Relaxed crystal structures

SbBO4 (I-4), relaxed in r2SCAN+rVV10:
{"group": "I-4", "cell": {"a": 4.694, "c": 6.957}, "sites": [["Sb", "2a", 0, 0, 0], ["B", "2c", 0, 0.5, 0.25], ["O", "8g", 0.1723, 0.2996, 0.1369]]}

SbB4As3O16 (I-4), relaxed in r2SCAN+rVV10:
{"group": "I-4", "cell": {"a": 6.354, "c": 13.753}, "sites": [["Sb", "2a", 0, 0, 0], ["As", "2b", 0, 0, 0.5], ["As", "2c", 0, 0.5, 0.25], ["As", "2d", 0, 0.5, 0.75], ["B", "8g", 0.2628, 0.2534, 0.1287], ["O", "8g", 0.241, 0.0606, 0.0728], ["O", "8g", 0.2871, 0.4434, 0.0682], ["O", "8g", 0.4512, 0.2263, 0.1889], ["O", "8g", 0.0655, 0.285, 0.1842]]}

BTeO3F (R3), relaxed in r2SCAN+rVV10:
{"group": "R3", "cell": {"a": 4.714, "c": 12.22}, "sites": [["Te", "3a", 0, 0, 0], ["B", "3a", 0, 0, 0.4481], ["F", "3a", 0, 0, 0.566], ["O", "9b", 0.3075, 0.3584, 0.0816]]}

SbB4As3O16 (P-4), relaxed in r2SCAN+rVV10:
{"group": "P-4", "cell": {"a": 4.474, "c": 13.856}, "sites": [["Sb", "1a", 0, 0, 0], ["As", "1b", 0, 0, 0.5], ["As", "2f", 0.5, 0.5, 0.2565], ["B", "2g", 0, 0.5, 0.1359], ["B", "2g", 0, 0.5, 0.6219], ["O", "4h", 0.1767, 0.293, 0.0776], ["O", "4h", 0.2204, 0.667, 0.1939], ["O", "4h", 0.6618, 0.7759, 0.3209], ["O", "4h", 0.2762, 0.8388, 0.4355]]}

SbB5As4O20 (I-4), relaxed in r2SCAN+rVV10:
{"group": "I-4", "cell": {"a": 10.032, "c": 6.859}, "sites": [["Sb", "2a", 0, 0, 0], ["As", "8g", 0.4001, 0.8008, -0.0044], ["B", "2d", 0, 0.5, 0.75], ["B", "8g", 0.1067, 0.2039, 0.2604], ["O", "8g", 0.1329, 0.0854, 0.1451], ["O", "8g", 0.5161, 0.8786, 0.1326], ["O", "8g", 0.2747, 0.7246, 0.1166], ["O", "8g", 0.4825, 0.6808, 0.8713], ["O", "8g", 0.3259, 0.9165, 0.8543]]}

SbB4As3O16 (P-4), relaxed in r2SCAN+rVV10:
{"group": "P-4", "cell": {"a": 6.359, "c": 6.858}, "sites": [["Sb", "1a", 0, 0, 0], ["As", "1c", 0.5, 0.5, 0], ["As", "2g", 0, 0.5, 0.4906], ["B", "4h", 0.2617, 0.2484, 0.2572], ["O", "4h", 0.2434, 0.0564, 0.1443], ["O", "4h", 0.2892, 0.4392, 0.1374], ["O", "4h", 0.4447, 0.2227, 0.3849], ["O", "4h", 0.0597, 0.2811, 0.3611]]}

SbB5As4O20 (C2), relaxed in r2SCAN+rVV10:
{"group": "I2", "cell": {"a": 11.64, "b": 6.446, "c": 9.326, "beta": 81.2}, "sites": [["Sb", "2a", 0, 0.11, 0], ["As", "4c", 0.2013, -0.0077, 0.4079], ["As", "4c", 0.0301, 0.4851, 0.7304], ["B", "2b", 0.5, 0.7272, 0], ["B", "4c", 0.2679, 0.1865, 0.8684], ["B", "4c", 0.8677, 0.7864, 0.8226], ["O", "4c", 0.1567, 0.135, -0.1124], ["O", "4c", -0.0486, 0.9129, 0.8714], ["O", "4c", -0.035, 0.3463, 0.8716], ["O", "4c", 0.0761, 0.352, 0.577], ["O", "4c", 0.9282, 0.6561, 0.6997], ["O", "4c", 0.1602, 0.5962, 0.7521], ["O", "4c", 0.3062, 0.1555, 0.4427], ["O", "4c", 0.0732, 0.1032, 0.3949], ["O", "4c", 0.1746, 0.823, 0.5511], ["O", "4c", 0.2307, 0.8814, 0.2428]]}
